Relaxed structures: Fm-3m ScAs(100) on P63/mcm Ti5Si3(10-10)

8 cells of ScAs(100) on 3 of Ti5Si3(10-10), with [011] along [1-210]; the film is strained by −1.0% and −3.8% in the plane and +1.2% along its normal. The learned potential PET-MAD placed the film on the substrate, for up to three pairs of terminations. DFT then relaxed up to 6 Å on each side of the interface, with the rest of the substrate held and the rest of the film rigid, and the same atoms of each slab alone.

The interface (40 As, 40 Sc, 36 Si and 60 Ti atoms), relaxed in r2SCAN+rVV10:
176
Lattice="0 7.44 0 -15.3106 0 0 0 0 38.4" pbc="T T F"
Si -14.046 2.916 7.01
Si -8.942 2.916 7.01
Si -3.839 2.916 7.01
Si -11.473 4.53 7.011
Si -6.37 4.53 7.011
Si -1.266 4.53 7.011
Ti -11.491 1.917 7.114
Ti -6.388 1.917 7.114
Ti -1.284 1.917 7.114
Ti -14.03 5.529 7.113
Ti -8.926 5.529 7.113
Ti -3.823 5.529 7.113
Ti -14.036 0.944 8.593
Ti -8.932 0.944 8.593
Ti -3.829 0.944 8.593
Ti -11.482 6.496 8.593
Ti -6.378 6.496 8.593
Ti -1.275 6.496 8.593
Ti -12.758 3.721 9.154
Ti -10.207 3.72 9.162
Ti -7.655 3.721 9.154
Ti -5.104 3.72 9.162
Ti -2.551 3.721 9.154
Ti 0 3.72 9.162
Si -11.485 1.449 9.544
Si -6.381 1.449 9.544
Si -1.277 1.449 9.544
Si -14.034 5.991 9.543
Si -8.931 5.991 9.543
Si -3.827 5.991 9.543
Si -14.032 2.254 10.919
Si -8.929 2.254 10.919
Si -3.825 2.254 10.919
Si -11.482 5.185 10.92
Si -6.379 5.185 10.92
Si -1.275 5.185 10.92
Ti -12.758 0 11.31
Ti -10.207 0 11.311
Ti -7.655 0 11.31
Ti -5.104 0 11.311
Ti -2.551 0 11.31
Ti 0 0 11.311
Ti -11.483 2.79 11.828
Ti -6.379 2.79 11.828
Ti -1.276 2.79 11.828
Ti -14.035 4.65 11.828
Ti -8.931 4.65 11.828
Ti -3.828 4.65 11.828
Si -11.473 0.789 13.442
Si -6.389 0.789 13.442
Ti -8.931 1.831 13.432
Ti -14.028 1.879 13.445
Ti -3.834 1.879 13.445
Ti -11.49 5.562 13.445
Ti -6.373 5.562 13.445
Ti -1.276 5.609 13.432
Si -14.044 6.651 13.442
Si -3.818 6.651 13.442
Si -1.276 0.829 13.45
Si -8.931 6.612 13.45
Ti -11.485 2.763 15.022
Ti -6.38 2.763 15.022
Ti -1.277 2.861 14.989
Ti -8.932 4.579 14.989
Ti -14.035 4.677 15.021
Ti -3.829 4.678 15.022
Ti -12.759 0.001 15.582
Ti -5.104 0 15.583
Ti -15.309 0.053 15.624
Ti -2.554 0.054 15.624
Ti -10.21 7.386 15.624
Ti -7.653 7.388 15.624
Si -8.932 2.207 15.926
Si -1.277 5.233 15.926
Si -14.019 2.336 15.95
Si -3.846 2.336 15.95
Si -11.502 5.105 15.95
Si -6.364 5.105 15.95
Si -1.275 1.61 17.339
Si -8.93 5.831 17.339
Si -11.548 1.442 17.374
Si -6.313 1.443 17.375
Si -13.968 5.998 17.374
Si -3.893 5.998 17.374
Ti -10.185 3.581 17.729
Ti -7.678 3.579 17.729
Ti -2.53 3.86 17.73
Ti -0.023 3.861 17.73
Ti -12.759 3.72 17.892
Ti -5.104 3.721 17.892
Ti -14.092 1.012 18.103
Ti -3.77 1.013 18.103
Ti -11.424 6.427 18.104
Ti -6.436 6.427 18.104
Ti -8.931 0.784 18.163
Ti -1.276 6.657 18.163
As -14.534 3.538 20.13
As -3.328 3.538 20.13
As -10.984 3.906 20.128
As -6.878 3.907 20.128
As -10.679 0.087 20.324
As -7.183 0.086 20.324
As -14.838 7.357 20.325
As -3.024 7.357 20.325
Sc -1.276 1.838 20.366
Sc -8.931 5.606 20.365
Sc -12.603 1.775 20.526
Sc -5.259 1.775 20.526
Sc -12.915 5.669 20.526
Sc -4.947 5.669 20.526
Sc -8.931 2.171 20.627
Sc -1.276 5.274 20.628
As -1.276 1.867 23.096
As -8.931 5.577 23.096
Sc -14.695 0 23.167
Sc -10.823 0.004 23.166
Sc -7.039 0.004 23.166
Sc -3.168 0 23.167
As -12.749 1.851 23.157
As -8.931 1.906 23.198
As -5.114 1.851 23.157
Sc -14.652 3.692 23.169
Sc -3.211 3.692 23.169
Sc -10.866 3.752 23.169
Sc -6.996 3.752 23.169
As -1.276 5.538 23.199
As -12.769 5.593 23.157
As -5.094 5.593 23.157
As -14.673 0.002 25.898
As -10.845 0.002 25.898
As -7.018 0.002 25.898
As -3.19 0.002 25.898
Sc -12.759 1.862 25.898
Sc -8.931 1.862 25.898
Sc -5.104 1.862 25.898
Sc -1.276 1.862 25.898
As -14.673 3.722 25.898
As -10.845 3.722 25.898
As -7.018 3.722 25.898
As -3.19 3.722 25.898
Sc -12.759 5.582 25.898
Sc -8.931 5.582 25.898
Sc -5.104 5.582 25.898
Sc -1.276 5.582 25.898
As -12.759 1.864 28.64
As -8.932 1.864 28.64
As -5.104 1.864 28.64
As -1.276 1.864 28.64
As -12.759 5.583 28.64
As -8.932 5.583 28.64
As -5.104 5.583 28.64
As -1.276 5.583 28.64
Sc -14.671 0.005 28.661
Sc -10.843 0.005 28.661
Sc -7.015 0.005 28.661
Sc -3.188 0.005 28.661
Sc -14.671 3.725 28.661
Sc -10.843 3.725 28.661
Sc -7.015 3.725 28.661
Sc -3.188 3.725 28.661
Sc -12.759 1.866 31.302
Sc -8.931 1.866 31.302
Sc -5.104 1.866 31.302
Sc -1.276 1.866 31.302
Sc -12.759 5.586 31.302
Sc -8.931 5.586 31.302
Sc -5.104 5.586 31.302
Sc -1.276 5.586 31.302
As -14.67 0.004 31.502
As -10.843 0.004 31.502
As -7.015 0.004 31.502
As -3.188 0.004 31.502
As -14.67 3.724 31.502
As -10.843 3.724 31.502
As -7.015 3.724 31.502
As -3.188 3.724 31.502

The strained slab of Fm-3m ScAs(100) alone (40 As and 40 Sc atoms), relaxed in r2SCAN+rVV10:
80
Lattice="0 7.44 0 -15.3106 0 0 0 0 25.6" pbc="T T F"
As -14.672 0.005 7.192
As -10.845 0.005 7.192
As -7.017 0.005 7.192
As -3.19 0.005 7.192
As -14.672 3.725 7.192
As -10.845 3.725 7.192
As -7.017 3.725 7.192
As -3.19 3.725 7.192
Sc -12.758 1.865 7.394
Sc -8.93 1.865 7.394
Sc -5.103 1.865 7.394
Sc -1.275 1.865 7.394
Sc -12.758 5.585 7.394
Sc -8.93 5.585 7.394
Sc -5.103 5.585 7.394
Sc -1.275 5.585 7.394
Sc -14.672 0.004 10.019
Sc -10.845 0.004 10.019
Sc -7.017 0.004 10.019
Sc -3.189 0.004 10.019
Sc -14.672 3.724 10.019
Sc -10.845 3.724 10.019
Sc -7.017 3.724 10.019
Sc -3.189 3.724 10.019
As -12.758 1.864 10.065
As -8.931 1.864 10.065
As -5.103 1.864 10.065
As -1.276 1.864 10.065
As -12.758 5.584 10.065
As -8.931 5.584 10.065
As -5.103 5.584 10.065
As -1.276 5.584 10.065
As -14.672 0.003 12.798
As -10.844 0.003 12.798
As -7.017 0.003 12.798
As -3.189 0.003 12.798
Sc -12.758 1.863 12.798
Sc -8.931 1.863 12.798
Sc -5.103 1.863 12.798
Sc -1.275 1.863 12.798
As -14.672 3.723 12.798
As -10.844 3.723 12.798
As -7.017 3.723 12.798
As -3.189 3.723 12.798
Sc -12.758 5.583 12.798
Sc -8.931 5.583 12.798
Sc -5.103 5.583 12.798
Sc -1.275 5.583 12.798
As -12.758 1.864 15.539
As -8.931 1.864 15.539
As -5.103 1.864 15.539
As -1.276 1.864 15.539
As -12.758 5.584 15.539
As -8.931 5.584 15.539
As -5.103 5.584 15.539
As -1.276 5.584 15.539
Sc -14.67 0.006 15.56
Sc -10.842 0.006 15.56
Sc -7.014 0.006 15.56
Sc -3.187 0.006 15.56
Sc -14.67 3.726 15.56
Sc -10.842 3.726 15.56
Sc -7.014 3.726 15.56
Sc -3.187 3.726 15.56
Sc -12.758 1.867 18.201
Sc -8.931 1.867 18.201
Sc -5.103 1.867 18.201
Sc -1.275 1.867 18.201
Sc -12.758 5.587 18.201
Sc -8.931 5.587 18.201
Sc -5.103 5.587 18.201
Sc -1.275 5.587 18.201
As -14.67 0.005 18.401
As -10.842 0.005 18.401
As -7.014 0.005 18.401
As -3.187 0.005 18.401
As -14.67 3.725 18.401
As -10.842 3.725 18.401
As -7.014 3.725 18.401
As -3.187 3.725 18.401

The interface (40 As, 40 Sc, 36 Si and 60 Ti atoms), relaxed in r2SCAN+rVV10:
176
Lattice="0 7.44 0 -15.3106 0 0 0 0 38.4" pbc="T T F"
Si -14.034 2.251 6.831
Si -8.931 2.251 6.831
Si -3.827 2.251 6.831
Si -11.484 5.204 6.83
Si -6.381 5.204 6.83
Si -1.277 5.204 6.83
Ti -12.76 0.009 7.201
Ti -10.207 0.006 7.199
Ti -7.657 0.009 7.201
Ti -5.103 0.006 7.199
Ti -2.553 0.009 7.201
Ti 0 0.006 7.199
Ti -11.477 2.777 7.688
Ti -6.374 2.777 7.688
Ti -1.27 2.777 7.688
Ti -14.032 4.681 7.673
Ti -8.929 4.681 7.673
Ti -3.825 4.681 7.673
Si -11.481 0.818 9.333
Si -6.377 0.818 9.333
Si -1.274 0.818 9.333
Si -14.036 6.625 9.331
Si -8.933 6.625 9.331
Si -3.829 6.625 9.331
Ti -14.033 1.898 9.368
Ti -8.93 1.898 9.368
Ti -3.826 1.898 9.368
Ti -11.485 5.544 9.368
Ti -6.382 5.544 9.368
Ti -1.278 5.544 9.368
Ti -11.484 2.793 10.948
Ti -6.38 2.793 10.948
Ti -1.277 2.793 10.948
Ti -14.037 4.647 10.945
Ti -8.933 4.647 10.945
Ti -3.83 4.647 10.945
Ti -12.759 0.001 11.475
Ti -10.206 0 11.476
Ti -7.655 0.001 11.475
Ti -5.103 0 11.476
Ti -2.552 0.001 11.475
Ti 0.001 0 11.476
Si -14.035 2.261 11.856
Si -8.931 2.261 11.856
Si -3.828 2.261 11.856
Si -11.483 5.179 11.856
Si -6.379 5.179 11.856
Si -1.276 5.179 11.856
Si -11.483 1.459 13.246
Si -6.379 1.459 13.246
Si -1.276 1.459 13.246
Si -14.035 5.981 13.246
Si -8.931 5.981 13.246
Si -3.828 5.981 13.246
Ti -12.766 3.707 13.647
Ti -10.2 3.707 13.646
Ti -7.65 3.709 13.658
Ti -5.103 3.712 13.67
Ti -2.552 3.712 13.669
Ti -0.005 3.709 13.659
Ti -11.483 6.511 14.099
Ti -6.38 6.504 14.132
Ti -1.276 6.504 14.132
Ti -14.034 0.928 14.242
Ti -8.932 0.928 14.243
Ti -3.828 0.931 14.223
Ti -11.482 1.948 15.707
Si -11.482 4.577 15.74
Ti -14.04 5.61 15.702
Ti -8.926 5.612 15.701
Ti -3.828 5.625 15.664
Ti -6.355 1.894 15.784
Ti -1.299 1.894 15.781
Si -6.41 4.569 15.812
Si -1.246 4.568 15.811
Si -14.072 2.962 15.876
Si -8.892 2.965 15.876
Si -3.826 2.957 15.879
Ti -11.484 6.707 17.068
Ti -6.465 6.705 17.209
Ti -1.188 6.704 17.207
Ti -3.824 1.23 17.842
Ti -13.958 1.226 17.871
Ti -9.002 1.229 17.864
Ti -12.725 3.938 17.949
Ti -10.239 3.94 17.951
Ti -5.116 3.971 18.015
Ti -2.535 3.971 18.018
Si -3.828 6.218 17.968
Ti -15.291 4.014 18.072
Ti -7.674 4.016 18.074
Si -13.976 6.237 18.079
Si -8.989 6.24 18.076
Si -11.481 1.617 18.154
Si -6.475 1.71 18.301
Si -1.174 1.708 18.294
Sc -11.495 6.378 20.174
As -5.694 0.668 20.371
As -1.99 0.672 20.356
As -13.463 4.39 20.408
As -9.528 4.389 20.415
As -13.445 0.742 20.545
As -9.545 0.742 20.541
As -5.827 4.39 20.476
As -1.854 4.39 20.482
Sc -3.841 6.182 20.579
Sc -7.671 6.324 20.599
Sc -0.012 6.326 20.595
Sc -11.496 2.556 20.703
Sc -3.843 2.574 20.694
Sc -7.661 2.514 20.765
Sc -0.02 2.515 20.765
As -11.495 6.272 23.162
Sc -13.401 0.686 23.31
Sc -9.589 0.686 23.311
Sc -5.744 0.697 23.341
Sc -1.936 0.697 23.342
As -11.495 2.569 23.339
As -3.84 2.558 23.325
Sc -13.401 4.432 23.307
Sc -9.589 4.432 23.307
Sc -5.759 4.42 23.301
Sc -1.921 4.42 23.301
As -7.662 6.282 23.286
As -3.84 6.28 23.284
As -0.018 6.282 23.283
As -7.665 2.55 23.371
As -0.015 2.55 23.37
As -13.409 0.698 26.056
As -9.582 0.698 26.056
As -5.754 0.698 26.056
As -1.926 0.698 26.056
Sc -11.495 2.558 26.056
Sc -7.668 2.558 26.056
Sc -3.84 2.558 26.056
Sc -0.012 2.558 26.056
As -13.409 4.418 26.056
As -9.582 4.418 26.056
As -5.754 4.418 26.056
As -1.926 4.418 26.056
Sc -11.495 6.278 26.056
Sc -7.668 6.278 26.056
Sc -3.84 6.278 26.056
Sc -0.012 6.278 26.056
Sc -13.407 0.701 28.818
Sc -9.579 0.701 28.818
Sc -5.751 0.701 28.818
Sc -1.924 0.701 28.818
As -11.495 2.559 28.797
As -7.668 2.559 28.797
As -3.84 2.559 28.797
As -0.013 2.559 28.797
Sc -13.407 4.421 28.818
Sc -9.579 4.421 28.818
Sc -5.751 4.421 28.818
Sc -1.924 4.421 28.818
As -11.495 6.279 28.797
As -7.668 6.279 28.797
As -3.84 6.279 28.797
As -0.013 6.279 28.797
Sc -11.495 2.562 31.459
Sc -7.668 2.562 31.459
Sc -3.84 2.562 31.459
Sc -0.012 2.562 31.459
Sc -11.495 6.282 31.459
Sc -7.668 6.282 31.459
Sc -3.84 6.282 31.459
Sc -0.012 6.282 31.459
As -13.407 0.7 31.66
As -9.579 0.7 31.66
As -5.751 0.7 31.66
As -1.924 0.7 31.66
As -13.407 4.42 31.66
As -9.579 4.42 31.66
As -5.751 4.42 31.66
As -1.924 4.42 31.66

The interface (40 As, 40 Sc, 36 Si and 60 Ti atoms), relaxed in r2SCAN+rVV10:
176
Lattice="0 7.44 0 -15.3106 0 0 0 0 38.4" pbc="T T F"
Ti -14.034 1.011 6.936
Ti -8.931 1.011 6.936
Ti -3.827 1.011 6.936
Ti -11.485 6.434 6.936
Ti -6.381 6.434 6.936
Ti -1.277 6.434 6.936
Ti -15.308 3.72 7.364
Ti -12.762 3.722 7.362
Ti -10.205 3.72 7.364
Ti -7.658 3.722 7.362
Ti -5.101 3.72 7.364
Ti -2.555 3.722 7.362
Si -11.482 1.453 7.58
Si -6.378 1.453 7.58
Si -1.275 1.453 7.58
Si -14.035 5.988 7.585
Si -8.932 5.988 7.585
Si -3.828 5.988 7.585
Si -14.032 2.285 9.127
Si -8.929 2.285 9.127
Si -3.825 2.285 9.127
Si -11.482 5.155 9.126
Si -6.378 5.155 9.126
Si -1.275 5.155 9.126
Ti -12.758 0 9.422
Ti -10.207 0.001 9.424
Ti -7.655 0 9.422
Ti -5.104 0.001 9.424
Ti -2.551 0 9.422
Ti 0 0.001 9.424
Ti -11.483 2.781 10.008
Ti -6.379 2.781 10.008
Ti -1.276 2.781 10.008
Ti -14.035 4.658 10.008
Ti -8.931 4.658 10.008
Ti -3.828 4.658 10.008
Si -11.483 0.802 11.594
Si -6.379 0.802 11.594
Si -1.276 0.802 11.594
Ti -14.035 1.86 11.594
Ti -8.931 1.86 11.594
Ti -3.828 1.86 11.594
Ti -11.483 5.58 11.594
Ti -6.379 5.58 11.594
Ti -1.276 5.58 11.594
Si -14.035 6.638 11.594
Si -8.931 6.638 11.594
Si -3.828 6.638 11.594
Ti -11.477 2.797 13.186
Ti -6.387 2.798 13.185
Ti -1.277 2.793 13.197
Ti -14.042 4.641 13.185
Ti -8.932 4.646 13.197
Ti -3.822 4.642 13.185
Ti -12.759 0 13.72
Ti -10.213 0.001 13.734
Ti -7.651 0.002 13.734
Ti -15.306 7.438 13.734
Ti -5.104 7.439 13.72
Ti -2.557 7.438 13.734
Si -8.933 2.247 14.111
Si -14.005 2.258 14.127
Si -3.859 2.258 14.127
Si -11.514 5.181 14.127
Si -6.35 5.181 14.127
Si -1.277 5.192 14.11
Si -1.276 1.44 15.481
Si -11.516 1.459 15.493
Si -6.346 1.459 15.492
Si -14.002 5.979 15.492
Si -8.931 5.998 15.481
Si -3.861 5.979 15.492
Ti -15.308 3.733 15.836
Ti -10.211 3.707 15.839
Ti -7.652 3.706 15.837
Ti -2.556 3.732 15.836
Ti -12.76 3.719 15.975
Ti -5.105 3.72 15.975
Ti -14.061 0.911 16.434
Ti -3.803 0.911 16.433
Ti -11.458 6.528 16.434
Ti -6.405 6.528 16.434
Ti -8.932 0.949 16.469
Ti -1.276 6.489 16.469
Ti -1.278 1.737 17.957
Ti -11.487 1.936 17.978
Ti -6.375 1.935 17.977
Si -14.144 2.899 18.012
Si -3.721 2.9 18.011
Si -8.931 3.15 17.978
Si -1.277 4.285 17.977
Si -11.379 4.54 18.013
Si -6.487 4.54 18.014
Ti -14.032 5.504 17.977
Ti -3.831 5.503 17.978
Ti -8.933 5.699 17.957
As -8.94 1.722 19.916
As -1.285 5.715 19.913
Sc -14.582 0.095 20.386
Sc -3.296 0.095 20.385
As -12.673 1.925 20.367
As -5.204 1.924 20.37
As -12.86 5.511 20.37
As -5.017 5.511 20.367
Sc -10.952 7.34 20.382
Sc -6.926 7.34 20.383
As -1.284 1.781 20.507
As -8.939 5.654 20.507
Sc -14.781 3.687 20.551
Sc -10.753 3.749 20.554
Sc -7.125 3.749 20.551
Sc -3.098 3.686 20.553
As -10.85 0.001 23.112
As -7.028 0.001 23.113
As -14.684 7.434 23.113
As -3.195 7.434 23.113
Sc -1.284 1.845 23.205
Sc -12.755 1.858 23.158
Sc -8.939 1.852 23.226
Sc -5.124 1.857 23.159
As -14.688 3.721 23.199
As -10.846 3.713 23.2
As -7.033 3.713 23.199
As -3.19 3.721 23.2
Sc -12.779 5.577 23.158
Sc -8.939 5.589 23.205
Sc -5.1 5.577 23.158
Sc -1.284 5.583 23.227
As -12.767 1.857 25.918
As -8.939 1.857 25.918
As -5.112 1.857 25.918
As -1.284 1.857 25.918
Sc -14.681 3.717 25.918
Sc -10.853 3.717 25.918
Sc -7.025 3.717 25.918
Sc -3.198 3.717 25.918
As -12.767 5.577 25.918
As -8.939 5.577 25.918
As -5.112 5.577 25.918
As -1.284 5.577 25.918
Sc -14.681 7.437 25.918
Sc -10.853 7.437 25.918
Sc -7.025 7.437 25.918
Sc -3.198 7.437 25.918
Sc -12.764 1.861 28.68
Sc -8.937 1.861 28.68
Sc -5.109 1.861 28.68
Sc -1.282 1.861 28.68
As -14.681 3.719 28.659
As -10.853 3.719 28.659
As -7.025 3.719 28.659
As -3.198 3.719 28.659
Sc -12.764 5.581 28.68
Sc -8.937 5.581 28.68
Sc -5.109 5.581 28.68
Sc -1.282 5.581 28.68
As -14.681 7.439 28.659
As -10.853 7.439 28.659
As -7.025 7.439 28.659
As -3.198 7.439 28.659
Sc -14.681 0.002 31.321
Sc -10.853 0.002 31.321
Sc -7.025 0.002 31.321
Sc -3.198 0.002 31.321
Sc -14.681 3.722 31.321
Sc -10.853 3.722 31.321
Sc -7.025 3.722 31.321
Sc -3.198 3.722 31.321
As -12.764 1.86 31.522
As -8.937 1.86 31.522
As -5.109 1.86 31.522
As -1.281 1.86 31.522
As -12.764 5.58 31.522
As -8.937 5.58 31.522
As -5.109 5.58 31.522
As -1.281 5.58 31.522
